Relaxed structures from a DFT study of an adlayer of NH2 on Si-terminated HfSi(210) (axes b < c < a)

They can include metastable forms and reference structures, such as a clean host or a free molecule. Learned potentials proposed many of the starting structures, and made any amorphous part.

A slab (H16Hf24N8Si24), relaxed in rev-vdW-DF2 with the first 20 atoms held:
72
Lattice="11.48 0 0 -4.7718 9.3161 0 0 0 22.5" pbc="T T F"
Si 0.788 1.233 6
Si 4.815 4.577 6
Si -1.598 5.891 6
Si 2.429 9.235 6
Hf 9.566 1.217 6.156
Hf 3.223 2.393 6.156
Hf 7.18 5.875 6.156
Hf 0.837 7.051 6.156
Hf 6.514 2.595 6.669
Hf 0.172 3.771 6.669
Hf 4.129 7.253 6.669
Hf -2.214 8.428 6.669
Si 4.923 0.411 6.825
Si 8.95 3.754 6.825
Si 2.537 5.069 6.825
Si 6.564 8.412 6.825
Si 2.329 3.303 8.543
Si 7.395 4.618 8.543
Si -0.057 7.961 8.543
Si 5.009 9.276 8.543
Hf 0.752 1.094 8.682
Hf 4.676 4.65 8.737
Hf -1.621 5.741 8.667
Hf 2.298 9.282 8.684
Hf 4.039 1.343 9.209
Hf 9.196 2.495 9.173
Hf 1.67 6.018 9.234
Hf 6.81 7.141 9.167
Si -2.317 8.485 9.331
Si 6.501 2.488 9.351
Si 0.087 3.812 9.368
Si 4.124 7.172 9.472
Si -2.492 6.72 10.944
Si -0.15 2.071 10.998
Si 4.992 3.289 11.011
Si 2.527 8.108 11.103
Hf -0.213 8.121 11.305
Hf 7.469 4.47 11.479
Hf 2.21 3.497 11.58
Hf 5.094 9.078 11.568
Hf 1.62 0.109 11.757
Hf -0.78 4.722 11.778
Si 6.937 7.131 11.826
Hf 6.722 1.269 11.893
Si 9.175 2.357 11.885
Si 4.014 1.458 11.993
Hf 4.453 5.862 11.988
Si 1.523 6.23 11.957
N -1.563 8.462 13.117
N 0.62 3.764 13.23
N 6.101 4.817 13.234
N -2.448 4.923 13.226
N -0.027 0.307 13.268
N 3.349 4.437 13.315
N 4.412 7.693 13.306
H 0.275 2.894 13.641
H -1.9 7.599 13.555
H -0.301 1.189 13.713
H 5.825 3.942 13.7
H -2.703 5.822 13.652
H 3.502 7.967 13.697
H 3.936 3.767 13.821
H -1.162 9.045 13.857
N 6.796 1.165 13.962
H 8.947 4.208 13.956
H 0.911 4.362 14.01
H 2.754 4.892 14.014
H 6.537 5.409 13.951
H 6.713 8.916 14.01
H 5.086 7.677 14.082
H 7.637 1.312 14.521
H 6.026 0.919 14.584

A slab (H20Hf24N10Si24), relaxed in rev-vdW-DF2 with the first 20 atoms held:
78
Lattice="11.48 0 0 -4.7718 9.3161 0 0 0 22.5" pbc="T T F"
Si 0.788 1.233 6
Si 4.815 4.577 6
Si -1.598 5.891 6
Si 2.429 9.235 6
Hf 9.566 1.217 6.156
Hf 3.223 2.393 6.156
Hf 7.18 5.875 6.156
Hf 0.837 7.051 6.156
Hf 6.514 2.595 6.669
Hf 0.172 3.771 6.669
Hf 4.129 7.253 6.669
Hf -2.214 8.428 6.669
Si 4.923 0.411 6.825
Si 8.95 3.754 6.825
Si 2.537 5.069 6.825
Si 6.564 8.412 6.825
Si 2.329 3.303 8.543
Si 7.395 4.618 8.543
Si -0.057 7.961 8.543
Si 5.009 9.276 8.543
Hf 0.751 1.081 8.685
Hf 4.682 4.641 8.673
Hf -1.628 5.739 8.674
Hf 2.305 9.31 8.666
Hf 4.053 1.364 9.188
Hf 9.231 2.49 9.197
Hf 1.638 6.014 9.197
Hf 6.813 7.151 9.194
Si 0.09 3.816 9.346
Si 6.527 2.511 9.396
Si 4.104 7.142 9.382
Si -2.321 8.506 9.419
Si -0.011 2.122 11.033
Si 4.897 3.373 10.998
Si -2.479 6.684 10.97
Si 2.581 8.097 10.986
Hf -0.187 8.07 11.41
Hf 7.477 4.405 11.517
Hf 5.115 9.047 11.509
Hf -0.814 4.676 11.788
Hf 4.386 5.917 11.804
Hf 6.841 1.277 11.918
Si 4.185 1.385 11.867
Si 9.33 2.326 11.902
Si 1.651 6.125 11.894
Si 6.925 6.991 11.921
Hf 1.643 0.143 12.042
Hf 2.244 3.429 12.144
N 6.791 3.173 13.216
N 0.93 7.135 13.232
N 4.405 7.643 13.196
N -1.613 8.379 13.242
N 11.259 0.234 13.268
N -2.46 4.966 13.255
N 0.535 4.131 13.514
N 2.083 1.776 13.642
H 5.839 3.246 13.576
N 3.599 4.619 13.553
H -2.811 5.849 13.636
H -1.862 7.469 13.64
H 3.519 7.981 13.595
H -0.45 1.141 13.69
H 1.498 7.921 13.657
N 6.975 0.295 13.892
H 0.317 6.704 13.929
H 7.413 3.074 14.026
H 0.091 3.37 14.044
H 9.019 4.292 14.03
H 5.062 7.524 13.977
H -1.128 8.908 13.977
H 6.474 8.854 14.022
H 4.278 4.045 14.065
H 2.945 1.601 14.166
H 0.815 4.818 14.224
H 1.338 1.866 14.346
H 3.135 5.187 14.274
H 7.846 0.478 14.403
H 6.219 0.594 14.521

A slab (H20Hf24N10Si24), relaxed in rev-vdW-DF2 with the first 20 atoms held:
78
Lattice="11.48 0 0 -4.7718 9.3161 0 0 0 22.5" pbc="T T F"
Si 0.788 1.233 6
Si 4.815 4.577 6
Si -1.598 5.891 6
Si 2.429 9.235 6
Hf 9.566 1.217 6.156
Hf 3.223 2.393 6.156
Hf 7.18 5.875 6.156
Hf 0.837 7.051 6.156
Hf 6.514 2.595 6.669
Hf 0.172 3.771 6.669
Hf 4.129 7.253 6.669
Hf -2.214 8.428 6.669
Si 4.923 0.411 6.825
Si 8.95 3.754 6.825
Si 2.537 5.069 6.825
Si 6.564 8.412 6.825
Si 2.329 3.303 8.543
Si 7.395 4.618 8.543
Si -0.057 7.961 8.543
Si 5.009 9.276 8.543
Hf 0.755 1.084 8.697
Hf 4.688 4.648 8.665
Hf -1.624 5.75 8.681
Hf 2.309 9.309 8.664
Hf 4.037 1.359 9.184
Hf 9.227 2.491 9.206
Hf 1.647 6.024 9.205
Hf 6.821 7.144 9.212
Si 6.508 2.504 9.379
Si 0.092 3.831 9.385
Si 4.11 7.155 9.394
Si -2.317 8.483 9.438
Si 4.858 3.386 10.981
Si -2.477 6.6 11.036
Si 2.578 8.107 10.997
Si -0.006 2.135 11.054
Hf 7.398 4.423 11.28
Hf -0.173 8.068 11.373
Hf 5.113 9.071 11.528
Hf 4.385 5.932 11.826
Hf 6.855 1.291 11.939
Si 4.208 1.391 11.863
Si 9.326 2.403 11.924
Si 1.663 6.114 11.904
Hf -0.804 4.691 11.986
Si 6.927 6.962 11.952
Hf 1.651 0.122 12.051
Hf 2.256 3.412 12.194
N 6.948 3.292 13.114
N 0.894 7.124 13.214
N 4.387 7.671 13.213
N -1.612 8.371 13.199
N 11.269 0.243 13.272
H 6.056 3.45 13.587
N 0.646 4.054 13.608
N 3.658 4.6 13.566
H -1.758 7.412 13.559
H 3.499 8.018 13.603
H -0.43 1.15 13.697
N 2.138 1.723 13.66
H 1.452 7.888 13.666
H 7.686 3.298 13.826
N -1.742 5.366 13.797
N 6.948 0.355 13.909
H -2.719 5.667 13.874
H 0.216 6.694 13.855
H -1.111 8.892 13.927
H 4.34 3.989 14.031
H 5.038 7.566 13.999
H 6.487 8.861 14.024
H 3.012 1.53 14.158
H 0.228 3.297 14.162
H 0.891 4.781 14.289
H 3.215 5.137 14.322
H 1.413 1.795 14.388
H 6.156 0.601 14.515
H 7.791 0.557 14.459
H -1.47 4.972 14.704

A slab (H20Hf24N10Si24), relaxed in rev-vdW-DF2 with the first 20 atoms held:
78
Lattice="11.48 0 0 -4.7718 9.3161 0 0 0 22.5" pbc="T T F"
Si 0.788 1.233 6
Si 4.815 4.577 6
Si -1.598 5.891 6
Si 2.429 9.235 6
Hf 9.566 1.217 6.156
Hf 3.223 2.393 6.156
Hf 7.18 5.875 6.156
Hf 0.837 7.051 6.156
Hf 6.514 2.595 6.669
Hf 0.172 3.771 6.669
Hf 4.129 7.253 6.669
Hf -2.214 8.428 6.669
Si 4.923 0.411 6.825
Si 8.95 3.754 6.825
Si 2.537 5.069 6.825
Si 6.564 8.412 6.825
Si 2.329 3.303 8.543
Si 7.395 4.618 8.543
Si -0.057 7.961 8.543
Si 5.009 9.276 8.543
Hf 0.751 1.092 8.69
Hf 4.682 4.631 8.721
Hf -1.629 5.743 8.664
Hf 2.305 9.286 8.656
Hf 4.054 1.356 9.193
Hf 9.217 2.491 9.173
Hf 1.638 6.016 9.208
Hf 6.818 7.147 9.181
Si 6.518 2.495 9.341
Si 0.082 3.815 9.356
Si -2.316 8.515 9.405
Si 4.128 7.127 9.461
Si -0.114 2.119 11.034
Si 4.949 3.294 11.02
Si -2.489 6.703 10.955
Si 2.573 8.108 11.012
Hf 7.439 4.459 11.441
Hf -0.203 8.056 11.405
Hf 5.085 9.072 11.513
Hf 6.781 1.232 11.844
Hf -0.853 4.694 11.765
Si 4.152 1.359 11.873
Si 9.174 2.366 11.885
Si 1.675 6.143 11.904
Si 6.948 7.134 11.857
Hf 1.621 0.185 12.016
Hf 4.481 5.821 12.024
Hf 2.182 3.409 12.075
N 6.08 4.691 13.228
N -2.516 4.927 13.215
N -1.636 8.383 13.216
N 11.231 0.3 13.252
N 0.921 7.112 13.265
N 4.4 7.661 13.282
N 0.452 4.087 13.457
N 2.059 1.786 13.618
H 5.783 3.795 13.636
N 3.333 4.605 13.6
H -2.838 5.822 13.603
H -1.941 7.495 13.625
H -0.498 1.202 13.673
H 1.461 7.863 13.72
H 3.516 8.002 13.676
N 6.854 0.877 13.918
H -0.029 3.314 13.935
H 0.29 6.669 13.938
H 8.871 4.223 13.956
H 6.501 5.246 13.983
H -1.168 8.914 13.959
H 6.483 8.924 14.01
H 2.934 1.661 14.134
H 5.079 7.66 14.054
H 3.962 4.059 14.199
H 0.749 4.716 14.21
H 2.762 5.164 14.244
H 1.321 1.887 14.326
H 6.048 0.85 14.546
H 7.699 0.998 14.48

A slab (H20Hf24N10Si24), relaxed in rev-vdW-DF2 with the first 20 atoms held:
78
Lattice="11.48 0 0 -4.7718 9.3161 0 0 0 22.5" pbc="T T F"
Si 0.788 1.233 6
Si 4.815 4.577 6
Si -1.598 5.891 6
Si 2.429 9.235 6
Hf 9.566 1.217 6.156
Hf 3.223 2.393 6.156
Hf 7.18 5.875 6.156
Hf 0.837 7.051 6.156
Hf 6.514 2.595 6.669
Hf 0.172 3.771 6.669
Hf 4.129 7.253 6.669
Hf -2.214 8.428 6.669
Si 4.923 0.411 6.825
Si 8.95 3.754 6.825
Si 2.537 5.069 6.825
Si 6.564 8.412 6.825
Si 2.329 3.303 8.543
Si 7.395 4.618 8.543
Si -0.057 7.961 8.543
Si 5.009 9.276 8.543
Hf 0.759 1.099 8.667
Hf 4.694 4.637 8.704
Hf -1.624 5.75 8.716
Hf 2.293 9.271 8.709
Hf 4.016 1.351 9.221
Hf 9.181 2.463 9.205
Hf 1.656 5.998 9.224
Hf 6.81 7.147 9.166
Si -2.298 8.466 9.32
Si 6.474 2.504 9.359
Si 0.06 3.808 9.42
Si 4.105 7.152 9.393
Si -0.099 1.981 11.027
Si 4.942 3.309 11.04
Si -2.55 6.772 10.993
Si 2.521 8.079 11.142
Hf -0.169 7.97 11.301
Hf 2.209 3.3 11.376
Hf 5.012 9.122 11.374
Hf 7.413 4.512 11.531
Hf 1.565 0.038 11.793
Hf 6.678 1.269 11.803
Hf 4.478 5.933 11.847
Si 6.86 7.211 11.84
Si 9.159 2.455 11.911
Hf -0.791 4.848 11.925
Si 1.755 6.012 11.882
Si 4.025 1.173 12.005
N 9.619 1.29 13.246
N 3.264 2.38 13.23
N 0.646 3.759 13.241
N -0.544 6.802 13.225
N 4.629 7.767 13.19
N 5.878 4.813 13.265
N 8.875 4.773 13.304
N 2.749 5.769 13.417
H 0.425 2.826 13.604
H 10.505 1.391 13.748
H 5.63 3.911 13.684
H -1.408 7.081 13.709
H 3.772 8.092 13.661
H 3.959 2.907 13.765
H -2.768 5.653 13.809
N 1.537 0.164 13.921
H 8.848 1.033 13.876
N 6.699 1.269 13.913
H 2.583 1.94 13.868
H 2.639 4.863 13.879
H 0.193 6.799 13.938
H 5.386 7.821 13.88
H 8.837 4.03 14.011
H 6.276 5.391 14.017
H 0.961 4.299 14.055
H 2.807 6.51 14.123
H -4.013 9.054 14.429
H 2.354 0.101 14.534
H 6.089 0.659 14.461
H 7.036 2.012 14.53

A slab (H24Hf24N12Si24), relaxed in rev-vdW-DF2 with the first 20 atoms held:
84
Lattice="11.48 0 0 -4.7718 9.3161 0 0 0 22.5" pbc="T T F"
Si 0.788 1.233 6
Si 4.815 4.577 6
Si -1.598 5.891 6
Si 2.429 9.235 6
Hf 9.566 1.217 6.156
Hf 3.223 2.393 6.156
Hf 7.18 5.875 6.156
Hf 0.837 7.051 6.156
Hf 6.514 2.595 6.669
Hf 0.172 3.771 6.669
Hf 4.129 7.253 6.669
Hf -2.214 8.428 6.669
Si 4.923 0.411 6.825
Si 8.95 3.754 6.825
Si 2.537 5.069 6.825
Si 6.564 8.412 6.825
Si 2.329 3.303 8.543
Si 7.395 4.618 8.543
Si -0.057 7.961 8.543
Si 5.009 9.276 8.543
Hf 7.064 0.004 8.688
Hf 0.777 1.093 8.694
Hf 4.685 4.657 8.673
Hf -1.605 5.752 8.678
Hf 4.052 1.343 9.248
Hf 9.178 2.46 9.209
Hf 1.646 5.99 9.189
Hf 6.812 7.124 9.22
Si 6.469 2.534 9.348
Si 0.072 3.802 9.377
Si 4.103 7.157 9.368
Si -2.287 8.472 9.392
Si -0.065 2.027 11.006
Si 4.903 3.473 11.036
Si -2.385 6.701 11.004
Si 2.599 8.043 10.99
Hf 2.217 3.533 11.25
Hf 7.473 4.493 11.337
Hf -0.101 8.225 11.431
Hf 5.057 9.13 11.418
Hf 6.748 1.328 11.707
Hf 4.423 5.974 11.848
Hf 1.698 0.139 11.889
Si 9.343 2.605 11.921
Hf -0.661 4.801 11.896
Si 7.008 7.209 11.927
Si 3.937 1.707 12.177
Si 1.681 6.234 12.185
N 6.958 3.02 13.133
N 1.003 3.723 13.105
N 9.484 1.304 13.208
N 7.268 5.903 13.177
N 4.659 7.773 13.189
N -1.507 8.4 13.154
N 1.278 9.236 13.185
H 0.701 2.819 13.508
H 6.136 3.513 13.51
H -1.836 7.506 13.537
H 1.788 8.435 13.583
H 10.394 1.338 13.72
H 8.206 5.907 13.655
H 3.764 7.9 13.681
N 0.879 0.765 13.849
N 4.507 5.062 13.796
H 6.492 5.612 13.787
H 5.429 0.251 13.932
H 8.723 1.073 13.855
H 7.669 3.051 13.873
H 1.335 4.313 13.875
N -1.43 5.402 13.872
H 5.381 7.756 13.919
H -1.228 9.001 13.939
N 4.082 1.815 13.988
H 4.215 4.106 14.004
N 1.921 6.532 13.964
H 0.351 0.014 14.309
H 4.953 2.135 14.418
H 3.289 2.295 14.417
H -1.75 4.606 14.439
H 2.653 5.96 14.395
H 1.58 1.036 14.549
H -0.84 5.952 14.507
H 1.068 6.539 14.528
H 4.597 5.571 14.683

A slab (H24Hf24N12Si24), relaxed in rev-vdW-DF2 with the first 20 atoms held:
84
Lattice="11.48 0 0 -4.7718 9.3161 0 0 0 22.5" pbc="T T F"
Si 0.788 1.233 6
Si 4.815 4.577 6
Si -1.598 5.891 6
Si 2.429 9.235 6
Hf 9.566 1.217 6.156
Hf 3.223 2.393 6.156
Hf 7.18 5.875 6.156
Hf 0.837 7.051 6.156
Hf 6.514 2.595 6.669
Hf 0.172 3.771 6.669
Hf 4.129 7.253 6.669
Hf -2.214 8.428 6.669
Si 4.923 0.411 6.825
Si 8.95 3.754 6.825
Si 2.537 5.069 6.825
Si 6.564 8.412 6.825
Si 2.329 3.303 8.543
Si 7.395 4.618 8.543
Si -0.057 7.961 8.543
Si 5.009 9.276 8.543
Hf 0.756 1.083 8.709
Hf 4.688 4.647 8.681
Hf -1.629 5.753 8.692
Hf 2.313 9.313 8.653
Hf 4.037 1.355 9.165
Hf 9.204 2.501 9.199
Hf 1.644 6.025 9.207
Hf 6.801 7.161 9.249
Si 6.516 2.492 9.356
Si 0.086 3.829 9.382
Si 4.105 7.162 9.367
Si -2.318 8.476 9.416
Si -0.045 2.129 11.044
Si 4.94 3.351 10.962
Si -2.502 6.605 11.05
Si 2.591 8.138 10.975
Hf 7.457 4.382 11.247
Hf -0.157 8.073 11.336
Hf 5.147 9.051 11.438
Hf 4.396 5.9 11.746
Si 4.242 1.371 11.83
Hf 1.707 0.15 11.927
Hf 6.852 1.291 11.921
Hf -0.731 4.771 11.882
Si 1.719 6.179 11.895
Hf 2.281 3.424 11.96
Si 9.37 2.387 12.124
Si 6.967 6.827 12.17
N 11.341 0.179 13.14
N 6.939 3.29 13.121
N 4.423 7.636 13.134
N 0.915 7.162 13.198
N -1.629 8.381 13.168
N 0.761 4.116 13.424
N 3.719 4.513 13.428
N 2.167 1.761 13.494
H 6.036 3.505 13.543
H -1.692 7.403 13.492
H 3.512 7.913 13.508
H -0.365 1.073 13.598
H 1.436 7.969 13.635
N -1.58 5.37 13.768
H 0.248 6.718 13.839
N 6.974 0.351 13.897
N 9.714 2.418 13.919
H 7.622 3.231 13.882
H 0.286 3.357 13.934
H 4.332 3.816 13.866
H -2.546 5.66 13.929
H 5.08 7.539 13.918
H 6.519 8.778 13.874
H -1.136 8.912 13.896
H 3.027 1.621 14.036
N 7.094 6.874 13.985
H 1.069 4.785 14.138
H 1.413 1.848 14.19
H 3.255 4.996 14.209
H 9.616 3.364 14.309
H 7.847 0.224 14.417
H 9.147 1.748 14.447
H 6.921 5.972 14.43
H -3.603 7.356 14.433
H 6.294 0.717 14.574
H -1.137 5.215 14.682

A slab (H24Hf24N12Si24), relaxed in rev-vdW-DF2 with the first 20 atoms held:
84
Lattice="11.48 0 0 -4.7718 9.3161 0 0 0 22.5" pbc="T T F"
Si 0.788 1.233 6
Si 4.815 4.577 6
Si -1.598 5.891 6
Si 2.429 9.235 6
Hf 9.566 1.217 6.156
Hf 3.223 2.393 6.156
Hf 7.18 5.875 6.156
Hf 0.837 7.051 6.156
Hf 6.514 2.595 6.669
Hf 0.172 3.771 6.669
Hf 4.129 7.253 6.669
Hf -2.214 8.428 6.669
Si 4.923 0.411 6.825
Si 8.95 3.754 6.825
Si 2.537 5.069 6.825
Si 6.564 8.412 6.825
Si 2.329 3.303 8.543
Si 7.395 4.618 8.543
Si -0.057 7.961 8.543
Si 5.009 9.276 8.543
Hf 7.077 0.012 8.677
Hf 0.775 1.101 8.693
Hf 4.691 4.67 8.677
Hf -1.61 5.759 8.693
Hf 4.032 1.342 9.222
Hf 9.19 2.453 9.204
Hf 1.646 6 9.222
Hf 6.804 7.11 9.204
Si 6.471 2.528 9.385
Si 0.077 3.799 9.398
Si 4.085 7.185 9.385
Si -2.309 8.457 9.398
Si 0.001 1.985 11.063
Si 4.917 3.498 11.051
Si -2.385 6.643 11.063
Si 2.531 8.156 11.05
Hf 2.244 3.511 11.229
Hf -0.142 8.169 11.228
Hf 7.449 4.514 11.395
Hf 5.064 9.172 11.394
Hf 6.743 1.353 11.867
Si 9.337 2.593 11.862
Hf 4.357 6.011 11.867
Si 6.951 7.25 11.862
Hf 1.742 0.091 11.975
Hf -0.644 4.75 11.975
Si 4.04 1.641 12.14
Si 1.653 6.3 12.139
N 1.119 3.726 13.124
N -1.267 8.384 13.124
N 9.501 1.358 13.199
N 6.981 3.162 13.167
N 7.115 6.015 13.199
N 4.594 7.821 13.166
H 0.879 2.829 13.564
H 6.111 3.466 13.624
H -1.507 7.486 13.565
H 3.723 8.125 13.622
H 8.663 1.045 13.725
H 6.279 5.703 13.726
N 6.742 0.443 13.788
H 10.276 1.574 13.835
H 1.567 4.308 13.841
N 4.355 5.104 13.789
H 7.892 6.231 13.834
H -0.82 8.966 13.841
N 4.015 1.973 13.911
H 7.705 3.155 13.896
N 1.629 6.631 13.91
H 5.318 7.814 13.896
N 1.121 0.39 13.98
H 4.187 4.108 13.993
N -1.264 5.048 13.981
H 1.798 8.764 13.991
H 0.161 0.388 14.327
H 3.084 1.885 14.329
H -2.225 5.045 14.327
H 0.7 6.541 14.33
H 4.725 1.485 14.463
H 2.341 6.145 14.462
H 6.736 0.963 14.673
H 4.353 5.624 14.674
H 1.719 0.131 14.77
H -0.666 4.787 14.77

A slab (H28Hf24N14Si24), relaxed in rev-vdW-DF2 with the first 20 atoms held:
90
Lattice="11.48 0 0 -4.7718 9.3161 0 0 0 22.5" pbc="T T F"
Si 0.788 1.233 6
Si 4.815 4.577 6
Si -1.598 5.891 6
Si 2.429 9.235 6
Hf 9.566 1.217 6.156
Hf 3.223 2.393 6.156
Hf 7.18 5.875 6.156
Hf 0.837 7.051 6.156
Hf 6.514 2.595 6.669
Hf 0.172 3.771 6.669
Hf 4.129 7.253 6.669
Hf -2.214 8.428 6.669
Si 4.923 0.411 6.825
Si 8.95 3.754 6.825
Si 2.537 5.069 6.825
Si 6.564 8.412 6.825
Si 2.329 3.303 8.543
Si 7.395 4.618 8.543
Si -0.057 7.961 8.543
Si 5.009 9.276 8.543
Hf 0.749 1.096 8.695
Hf 4.697 4.632 8.714
Hf -1.647 5.767 8.701
Hf 2.312 9.29 8.693
Hf 4.054 1.352 9.19
Hf 9.185 2.503 9.224
Hf 6.779 7.171 9.242
Si 0.072 3.786 9.297
Si -2.322 8.478 9.341
Si 6.516 2.479 9.432
Hf 1.639 5.979 9.458
Si 4.099 7.134 9.46
Si -0.089 2.122 11.015
Si -2.486 6.833 11.036
Si 4.937 3.38 11.055
Hf -0.14 8.044 11.147
Si 2.56 8.067 11.059
Hf 2.275 3.303 11.267
Hf 7.526 4.457 11.354
Hf 5.138 9.083 11.393
Hf -0.844 4.741 11.583
Hf 1.614 0.104 11.861
Si 3.999 1.21 11.903
Hf 4.373 5.899 12.027
Hf 6.765 1.284 12.055
Si 9.322 2.305 12.112
Si 6.895 6.948 12.146
Si 1.126 6.184 12.601
N -2.506 5.103 12.999
N -0.183 0.376 13.086
N 6.979 3.23 13.09
N 4.515 7.848 13.124
N 4.912 1.444 13.429
N 2.335 3.149 13.438
H -2.564 6.032 13.416
N 0.443 7.695 13.38
H -0.229 1.32 13.47
H 6.063 3.501 13.46
N 2.634 5.947 13.493
H 3.605 8.139 13.485
N 0.155 4.911 13.562
H 3.24 3.422 13.847
H 0.862 4.187 13.831
H 8.995 4.427 13.773
H 1.145 8.33 13.819
H 2.102 2.241 13.858
H 4.77 2.331 13.927
N 9.614 2.583 13.898
H 7.642 3.18 13.872
N 7.133 7.142 13.935
H 5.176 7.75 13.906
H 6.489 9.038 13.878
N -2.484 9.3 13.91
N 7.281 0.431 14.019
N 4.953 4.974 13.972
H 2.557 5.051 13.99
H -0.349 7.513 14.003
H 4.854 0.677 14.101
H -0.99 3.039 14.158
H 2.807 6.682 14.188
H -3.491 7.657 14.191
H 8.239 0.258 14.328
H 5.921 4.929 14.292
H -1.54 9.235 14.283
H -0.384 5.25 14.365
H 9.472 1.747 14.467
H 7.051 6.27 14.458
H 1.677 0.215 14.703
H 6.834 0.922 14.802
H 4.437 5.31 14.794

A slab (H28Hf24N14Si24), relaxed in rev-vdW-DF2 with the first 20 atoms held:
90
Lattice="11.48 0 0 -4.7718 9.3161 0 0 0 22.5" pbc="T T F"
Si 0.788 1.233 6
Si 4.815 4.577 6
Si -1.598 5.891 6
Si 2.429 9.235 6
Hf 9.566 1.217 6.156
Hf 3.223 2.393 6.156
Hf 7.18 5.875 6.156
Hf 0.837 7.051 6.156
Hf 6.514 2.595 6.669
Hf 0.172 3.771 6.669
Hf 4.129 7.253 6.669
Hf -2.214 8.428 6.669
Si 4.923 0.411 6.825
Si 8.95 3.754 6.825
Si 2.537 5.069 6.825
Si 6.564 8.412 6.825
Si 2.329 3.303 8.543
Si 7.395 4.618 8.543
Si -0.057 7.961 8.543
Si 5.009 9.276 8.543
Hf 0.751 1.091 8.698
Hf 4.697 4.625 8.72
Hf -1.64 5.765 8.712
Hf 2.313 9.291 8.691
Hf 4.053 1.356 9.183
Hf 9.187 2.504 9.223
Hf 6.789 7.173 9.235
Si 0.083 3.777 9.3
Si 6.521 2.476 9.436
Hf 1.643 5.979 9.412
Si 4.101 7.136 9.444
Si -2.316 8.486 9.36
Si -0.119 2.098 11.01
Si -2.476 6.843 11.043
Si 2.563 8.065 11.048
Si 4.926 3.358 11.065
Hf 2.263 3.264 11.247
Hf -0.123 8.038 11.159
Hf 7.551 4.457 11.33
Hf 5.123 9.044 11.431
Hf -0.826 4.734 11.583
Hf 1.621 0.126 11.917
Si 4.039 1.214 11.912
Hf 4.383 5.874 11.943
Hf 6.764 1.314 12.098
Si 9.331 2.304 12.131
Si 6.892 6.939 12.139
Si 1.082 6.188 12.641
N -2.507 5.113 12.974
N 7.004 3.252 13.069
N 11.299 0.304 13.15
N 4.464 7.762 13.154
N 2.06 2.906 13.408
N 2.623 5.73 13.356
H -2.51 6.049 13.38
N 0.543 7.731 13.421
H -0.419 1.217 13.544
N 4.893 1.518 13.471
H 6.154 3.817 13.461
H 3.547 8.005 13.531
H 2.523 4.734 13.646
H 1.187 2.482 13.732
N 0.075 4.988 13.656
H 7.685 3.21 13.835
H 8.988 4.442 13.753
H 1.266 8.384 13.805
H 2.788 2.423 13.941
H 4.899 2.458 13.879
N 9.647 2.565 13.903
N 5.02 4.844 13.893
N 7.083 7.015 13.948
H 5.133 7.658 13.93
H 6.493 8.95 13.928
N -2.43 9.104 13.925
N 7.295 0.461 14.038
H 0.734 4.326 14.084
H -0.199 7.561 14.107
H 4.784 0.814 14.203
H -1.013 3.071 14.231
H 2.893 6.277 14.181
H -3.56 7.564 14.214
H -1.471 8.95 14.227
H 8.244 0.206 14.314
H 7.163 6.071 14.331
H 4.244 4.394 14.39
H -0.56 5.366 14.364
H 9.354 1.831 14.548
H 5.431 5.472 14.593
H 1.824 0.151 14.732
H 6.875 0.937 14.844

A slab (H28Hf24N14Si24), relaxed in rev-vdW-DF2 with the first 20 atoms held:
90
Lattice="11.48 0 0 -4.7718 9.3161 0 0 0 22.5" pbc="T T F"
Si 0.788 1.233 6
Si 4.815 4.577 6
Si -1.598 5.891 6
Si 2.429 9.235 6
Hf 9.566 1.217 6.156
Hf 3.223 2.393 6.156
Hf 7.18 5.875 6.156
Hf 0.837 7.051 6.156
Hf 6.514 2.595 6.669
Hf 0.172 3.771 6.669
Hf 4.129 7.253 6.669
Hf -2.214 8.428 6.669
Si 4.923 0.411 6.825
Si 8.95 3.754 6.825
Si 2.537 5.069 6.825
Si 6.564 8.412 6.825
Si 2.329 3.303 8.543
Si 7.395 4.618 8.543
Si -0.057 7.961 8.543
Si 5.009 9.276 8.543
Hf 0.758 1.103 8.725
Hf 4.71 4.589 8.694
Hf -1.627 5.761 8.725
Hf 2.324 9.247 8.694
Hf 4.037 1.356 9.193
Hf 9.191 2.513 9.25
Hf 1.651 6.014 9.193
Hf 6.805 7.171 9.25
Si 6.518 2.438 9.384
Si 0.079 3.857 9.383
Si 4.132 7.096 9.384
Si -2.307 8.515 9.383
Si -0.092 2.144 10.998
Si -2.478 6.802 10.998
Si 4.974 3.275 11.061
Si 2.588 7.933 11.061
Hf 2.327 3.349 11.211
Hf -0.059 8.008 11.211
Hf 7.561 4.36 11.365
Hf 5.175 9.018 11.365
Hf 6.894 1.142 11.853
Hf 4.508 5.8 11.853
Hf 1.699 0.201 11.973
Hf -0.687 4.859 11.973
Si 4.242 1.221 12.149
Si 9.381 2.268 12.093
Si 1.856 5.879 12.149
Si 6.995 6.926 12.093
N 1.829 2.309 13.034
N 6.886 3.012 13.048
N -0.557 6.967 13.034
N 4.5 7.67 13.048
N 11.293 0.229 13.098
N 8.907 4.887 13.098
H 6.062 3.517 13.406
H 3.676 8.175 13.406
H -0.386 1.123 13.546
H 0.927 2.503 13.472
H -2.772 5.781 13.546
H -1.459 7.161 13.471
N 7.029 0.247 13.764
H 2.565 2.359 13.754
H 7.573 2.95 13.811
H 8.884 4.185 13.847
N 4.643 4.905 13.764
H 0.179 7.017 13.753
H 5.187 7.608 13.811
H 6.498 8.843 13.847
N 4.349 1.761 13.891
N 9.426 2.26 13.884
N 1.963 6.419 13.891
N 7.04 6.918 13.884
H 4.326 3.958 14.01
N -0.094 4.243 13.998
H 1.94 8.616 14.01
N -2.48 8.901 13.998
H 5.327 1.764 14.185
H 2.94 6.423 14.184
H 9.223 1.354 14.309
H -1.235 2.77 14.275
H 0.849 4.05 14.336
H 6.837 6.012 14.309
H -3.621 7.428 14.275
H -1.537 8.708 14.336
H 3.862 1.077 14.478
H 1.477 5.735 14.478
H 7.144 0.775 14.635
H 4.757 5.433 14.635
H 1.801 0.092 14.743
H -0.585 4.75 14.743
